Relaxed surfaces of RuCAg2O2F6 (P-1)

Miller indices refer to the conventional cell with roughly a = 5.7 Å, b = 5.5 Å, c = 6.8 Å, alpha = 87.3°, beta = 94.9°, gamma = 112.5°. A slab's termination, or an adsorbate's site, needn't be the most stable one. Unless it was free, the lattice is the bulk crystal's, which may come from another functional.

A (001) slab (4 Ag, 2 C, 12 F, 4 O and 2 Ru atoms, net moment 4 μB), relaxed in r2SCAN with the first 8 atoms held:
24
Lattice="5.6238 0 0 2.058 5.1468 0 0 0 26.2391" pbc="T T F"
O 1.76 1.944 11.719
C 6.398 2.502 11.977
O 5.413 3.06 12.235
F 2.165 3.807 14.004
F 3.434 0.269 14.484
F 5.971 1.323 14.487
Ag 4.376 3.132 14.601
Ru 7.173 5.004 15.374
F 2.739 3.981 7.213
F 3.947 0.353 7.653
F 0.818 1.521 7.657
Ag 4.905 3.28 7.878
Ru 0.017 0.019 8.551
Ag 2.794 1.882 9.314
F 6.873 3.684 9.462
F 3.754 4.818 9.472
F 4.993 1.208 9.91
Ag 2.289 1.729 16.145
F 6.316 3.54 16.263
F 3.229 4.59 16.264
F 4.501 1.053 16.746
O 1.265 1.782 18.5
C 5.902 2.342 18.769
O 4.933 2.897 19.07

A (1-11) slab (6 Ag, 3 C, 18 F, 6 O and 3 Ru atoms, net moment 6 μB), relaxed in r2SCAN:
36
Lattice="6.2613 0 0 -3.3749 8.5091 0 0 0 24.7055" pbc="T T F"
F 4.456 2.605 7.378
F 1.874 3.833 7.713
F 2.131 1.13 7.989
O -0.838 6.578 8.439
Ag -0.074 1.436 8.544
Ru 3.031 2.68 8.68
C -1.885 7.013 8.685
O -2.939 7.452 8.903
Ag -0.04 4.256 9.104
F 3.89 4.252 9.422
F 4.171 1.544 9.717
F 1.655 2.735 10.076
F 1.115 5.583 10.865
F -1.585 6.439 11.376
F -0.798 3.901 11.745
Ag 3.002 4.193 11.761
O 5.675 0.794 12.069
C 4.674 1.311 12.353
Ru -0.144 5.566 12.353
O 3.673 1.828 12.636
Ag 2.971 6.939 12.944
F 0.51 7.231 12.961
F 1.297 4.693 13.329
F -1.403 5.548 13.84
F -1.943 8.397 14.63
F 5.178 1.079 14.989
F 2.084 6.879 15.284
Ag -0.248 6.876 15.602
O 2.651 3.68 15.802
C 1.597 4.118 16.021
Ru -3.319 8.452 16.026
Ag 3.16 1.187 16.162
O 0.55 4.554 16.267
F 0.956 1.493 16.716
F -2.162 7.299 16.993
F 4.892 0.018 17.328

A (1-12) slab (8 Ag, 4 C, 24 F, 8 O and 4 Ru atoms, net moment 8 μB), relaxed in r2SCAN with the first 17 atoms held:
48
Lattice="6.2613 0 0 -0.3162 11.88 0 0 0 25.1297" pbc="T T F"
F 2.197 9.607 11.088
Ag -0.198 9.902 11.155
Ru 2.915 11.376 11.24
Ag 0.082 0.971 11.325
F 3.948 1.266 11.392
F 1.324 2.857 12.498
O 2.491 6.781 12.492
F 4.249 10.737 12.464
C 1.471 7.332 12.562
O 0.452 7.884 12.632
F 1.619 11.807 12.626
F 4.955 3.928 12.66
F 5.572 1.519 13.732
Ag 3.177 1.814 13.798
Ru 0.028 3.288 13.884
Ag 3.141 4.763 13.969
F 0.746 5.058 14.036
F 1.207 6.993 7.361
F 4.823 8.236 7.418
F 5.262 5.816 8.536
Ru -0.14 7.513 8.644
Ag 3.014 6.226 8.689
Ag 3.011 9.086 8.674
F 0.683 9.234 8.778
F 4.203 10.957 9.838
O 5.665 3.013 9.863
C 4.619 3.514 9.915
O 3.568 4.009 9.94
F 1.126 6.805 9.921
F 1.901 0.134 10.024
F 4.816 8.044 10.002
F 1.365 2.636 15.106
F 4.489 6.631 15.181
F 1.937 7.864 15.161
O 5.617 10.612 15.158
C 4.568 11.112 15.199
F 4.992 3.695 15.275
O 3.527 11.621 15.26
Ag -0.067 8.321 16.237
F 2.287 5.376 16.272
Ru 3.106 7.107 16.488
Ag -0.07 5.45 16.623
F 3.979 8.8 16.666
O 2.967 2.567 17.612
F 1.681 7.562 17.708
C 1.928 3.044 17.781
F 4.291 6.324 17.762
O 0.878 3.51 17.982

A (011) slab (6 Ag, 3 C, 18 F, 6 O and 3 Ru atoms, net moment 6 μB), relaxed in r2SCAN:
36
Lattice="5.6238 0 0 1.549 8.4381 0 0 0 26.1217" pbc="T T F"
F 1.065 0.459 7.481
F 5.573 8.234 8.106
Ag 2.852 1.891 8.408
O 5.339 4.968 8.509
C 6.373 4.476 8.687
O 1.794 3.988 8.838
F 5.116 2.071 8.928
Ru 0.052 0.21 9.031
F 2.158 6.787 9.183
Ag 4.383 6.845 9.989
F 1.649 0.575 10.11
F 6.252 8.412 10.652
F 5.945 5.631 11.322
Ag 2.264 7.102 12.003
F 3.43 4.892 12.218
O 3.36 1.71 12.757
F 4.492 7.176 12.995
C 4.34 1.167 13.061
F 5.738 3.596 13.127
Ru 5.115 5.386 13.061
O 5.321 0.624 13.365
F 1.176 5.88 13.904
Ag 2.341 3.67 14.118
F 4.284 5.141 14.8
F 3.978 2.36 15.469
F 1.408 1.759 16.012
Ag 5.847 3.927 16.133
F 2.448 3.985 16.938
Ru 3.004 2.124 17.091
F 3.564 0.263 17.194
O 2.812 6.784 17.284
C 3.856 6.296 17.435
O 4.891 5.805 17.613
Ag 0.205 0.443 17.713
F 4.656 2.538 18.016
F 1.992 1.875 18.64
